Relaxed crystal structures

Ce2CdN2Se2 (P42/nmc), relaxed in HSE06:
{"group": "P4_2/nmc", "origin": 2, "cell": {"a": 3.929, "c": 18.696}, "sites": [["Ce", "4d", 0.25, 0.25, 0.0592], ["Cd", "2a", 0.75, 0.25, 0.75], ["N", "4c", 0.75, 0.25, 0.501], ["Se", "4d", 0.25, 0.25, 0.3462]]}

CeCdN2 (P3m1), relaxed in HSE06:
{"group": "P3m1", "cell": {"a": 3.596, "c": 5.636}, "sites": [["Ce", "1a", 0, 0, 0], ["N", "1b", "1/3", "2/3", 0.1657], ["Cd", "1b", "1/3", "2/3", 0.5487], ["N", "1c", "2/3", "1/3", 0.7627]]}

CdSe2 (Pa-3), relaxed in HSE06:
{"group": "Pa-3", "cell": {"a": 6.682}, "sites": [["Cd", "4a", 0, 0, 0], ["Se", "8c", 0.3981, 0.3981, 0.3981]]}

CdSe (Pa-3), relaxed in HSE06:
{"group": "Pa-3", "cell": {"a": 7.5}, "sites": [["Cd", "8c", 0.6567, 0.6567, 0.6567], ["Se", "8c", 0.1406, 0.1406, 0.1406]]}

Cd4N2Se (I-4), relaxed in HSE06:
{"group": "I-4", "cell": {"a": 5.878, "c": 10.348}, "sites": [["Se", "2a", 0, 0, 0], ["N", "2b", 0, 0, 0.5], ["N", "2c", 0, 0.5, 0.25], ["Cd", "8g", 0.23, 0.3623, 0.1126]]}

Cd3N2 (Ia-3), no spin, relaxed in HSE06:
{"group": "Ia-3", "cell": {"a": 10.843}, "sites": [["Cd", "48e", 0.3978, 0.154, 0.3768], ["N", "8b", 0.25, 0.25, 0.25], ["N", "24d", 0.972, 0, 0.25]]}

CdSe (P42/mnm), relaxed in HSE06:
{"group": "P4_2/mnm", "cell": {"a": 7.463, "c": 4.376}, "sites": [["Cd", "4f", 0.3228, 0.3228, 0], ["Se", "4g", 0.3165, 0.6835, 0]]}
